Relaxed structures: Pm-3m NbIr3(100) on Fm-3m Cu(100)

2 cells of NbIr3(100) on 5 of Cu(100), with [01-1] along [01-3]; the film is strained by +2.6% and +2.6% in the plane and −1.7% along its normal. The learned potential PET-MAD placed the film on the substrate, for up to three pairs of terminations. DFT then relaxed up to 6 Å on each side of the interface, with the rest of the substrate held and the rest of the film rigid, and the same atoms of each slab alone.

The interface (35 Cu, 18 Ir and 6 Nb atoms), relaxed in r2SCAN+rVV10:
59
Lattice="2.5239 5.0479 0 -5.0479 2.5239 0 0 0 35.84" pbc="T T F"
Cu -2.524 2.523 6.872
Cu 0 2.523 6.872
Cu -2.524 5.047 6.872
Cu 0 5.047 6.872
Cu -2.524 7.57 6.872
Cu -1.263 1.261 8.59
Cu -3.787 3.784 8.59
Cu -1.263 3.784 8.59
Cu 1.261 3.784 8.59
Cu -1.263 6.308 8.59
Cu 0.001 0.001 10.367
Cu -2.523 2.525 10.367
Cu 0.001 2.525 10.367
Cu -2.523 5.049 10.367
Cu 0.001 5.049 10.367
Cu -1.262 1.262 12.121
Cu -3.786 3.786 12.121
Cu -1.262 3.786 12.121
Cu 1.262 3.786 12.121
Cu -1.262 6.31 12.121
Cu -5.039 2.537 13.905
Cu -2.535 2.512 13.904
Cu 0.003 2.533 13.906
Cu -2.524 5.046 13.872
Cu -0.002 5.038 13.908
Cu -1.264 1.267 15.651
Cu -3.754 3.832 15.668
Cu -1.299 3.781 15.682
Cu 1.301 3.785 15.68
Cu -1.297 6.261 15.668
Cu -2.615 2.407 17.415
Cu -4.978 2.642 17.407
Cu -0.07 2.591 17.412
Cu 0.076 4.985 17.398
Cu -2.513 5.034 17.656
Ir 0.714 1.806 19.6
Nb 1.811 4.324 19.647
Ir -0.668 5.685 19.614
Nb -1.771 3.177 19.651
Ir -1.239 1.224 21.431
Ir -3.766 2.486 21.46
Ir 0.022 3.747 21.477
Ir -2.505 5.01 21.48
Ir 0.648 1.857 23.394
Nb -1.89 3.102 23.449
Nb 1.931 4.394 23.45
Ir -0.606 5.64 23.394
Ir -1.24 1.224 25.277
Ir -3.766 2.486 25.275
Ir 0.02 3.748 25.275
Ir -2.502 5.01 25.277
Ir 0.652 1.852 27.23
Ir -0.61 5.638 27.23
Nb -1.872 3.118 27.299
Nb 1.914 4.38 27.299
Ir -1.239 1.223 28.999
Ir -3.762 2.483 28.999
Ir 0.024 3.745 28.999
Ir -2.501 5.009 28.999

The strained slab of Pm-3m NbIr3(100) alone (18 Ir and 6 Nb atoms), relaxed in r2SCAN+rVV10:
24
Lattice="2.5239 5.0479 0 -5.0479 2.5239 0 0 0 22.4" pbc="T T F"
Ir 0.651 1.852 6.548
Nb -1.877 3.119 6.537
Nb 1.909 4.38 6.537
Ir -0.611 5.638 6.548
Ir -1.244 1.223 8.342
Ir -3.767 2.484 8.342
Ir 0.018 3.746 8.342
Ir -2.506 5.009 8.343
Ir 0.649 1.855 10.27
Nb -1.875 3.118 10.339
Nb 1.911 4.38 10.339
Ir -0.613 5.64 10.27
Ir -1.243 1.223 12.158
Ir -3.769 2.486 12.157
Ir 0.017 3.748 12.157
Ir -2.505 5.009 12.158
Ir 0.649 1.851 14.111
Ir -0.613 5.637 14.111
Nb -1.875 3.118 14.181
Nb 1.911 4.38 14.181
Ir -1.242 1.222 15.881
Ir -3.765 2.482 15.88
Ir 0.021 3.744 15.88
Ir -2.504 5.008 15.881

The interface (35 Cu, 18 Ir and 6 Nb atoms), relaxed in r2SCAN+rVV10:
59
Lattice="2.5239 5.0479 0 -5.0479 2.5239 0 0 0 35.84" pbc="T T F"
Cu -2.524 2.523 6.903
Cu 0 2.523 6.903
Cu -2.524 5.047 6.903
Cu 0 5.047 6.903
Cu -2.524 7.57 6.903
Cu -1.263 1.261 8.621
Cu -3.787 3.784 8.621
Cu -1.263 3.784 8.621
Cu 1.261 3.784 8.621
Cu -1.263 6.308 8.621
Cu 0.001 0.001 10.399
Cu -2.523 2.525 10.399
Cu 0.001 2.525 10.399
Cu -2.523 5.049 10.399
Cu 0.001 5.049 10.399
Cu -1.262 1.262 12.153
Cu -3.786 3.786 12.153
Cu -1.262 3.786 12.153
Cu 1.262 3.786 12.153
Cu -1.262 6.31 12.153
Cu -2.516 2.522 13.931
Cu -0.007 2.525 13.937
Cu -0.001 5.049 13.916
Cu -2.523 5.056 13.936
Cu -2.526 7.565 13.932
Cu -1.285 1.229 15.715
Cu -3.783 3.778 15.657
Cu -1.242 3.817 15.711
Cu 1.228 3.814 15.711
Cu -1.229 6.295 15.713
Cu -0.034 2.427 17.408
Cu -4.956 2.481 17.435
Cu -2.463 2.618 17.437
Cu -2.619 5.1 17.403
Cu -0.037 5.052 17.738
Ir -0.742 0.69 19.616
Ir -3.278 1.898 19.62
Ir 0.567 3.204 19.63
Ir -1.961 4.415 19.632
Nb -1.351 2.548 21.353
Ir -3.875 3.81 21.418
Ir -0.09 5.081 21.446
Nb -2.618 6.342 21.352
Ir -0.72 0.659 23.37
Ir -3.245 1.922 23.371
Ir 0.541 3.182 23.369
Ir -1.984 4.446 23.37
Nb -1.353 2.554 25.185
Ir -3.876 3.813 25.248
Ir -0.09 5.075 25.248
Nb -2.615 6.34 25.185
Ir -0.718 0.657 27.193
Ir -3.244 1.921 27.192
Ir 0.541 3.183 27.192
Ir -1.98 4.443 27.193
Nb -1.353 2.554 28.985
Ir -3.869 3.812 28.998
Ir -0.083 5.074 28.998
Nb -2.615 6.34 28.985

The strained slab of Pm-3m NbIr3(100) alone (18 Ir and 6 Nb atoms), relaxed in r2SCAN+rVV10:
24
Lattice="2.5239 5.0479 0 -5.0479 2.5239 0 0 0 22.4" pbc="T T F"
Ir -0.724 0.662 6.522
Ir -3.248 1.924 6.522
Ir 0.538 3.186 6.522
Ir -1.986 4.448 6.522
Nb -1.355 2.555 8.197
Nb -2.617 6.341 8.197
Ir -3.878 3.817 8.324
Ir -0.093 5.079 8.324
Ir -0.723 0.662 10.247
Ir -3.247 1.923 10.246
Ir 0.538 3.185 10.246
Ir -1.985 4.448 10.247
Nb -1.355 2.556 12.067
Ir -3.878 3.815 12.13
Ir -0.092 5.077 12.13
Nb -2.617 6.342 12.067
Ir -0.72 0.66 14.075
Ir -3.247 1.924 14.073
Ir 0.539 3.186 14.073
Ir -1.982 4.446 14.075
Nb -1.355 2.557 15.866
Ir -3.871 3.815 15.879
Ir -0.085 5.077 15.879
Nb -2.617 6.343 15.866
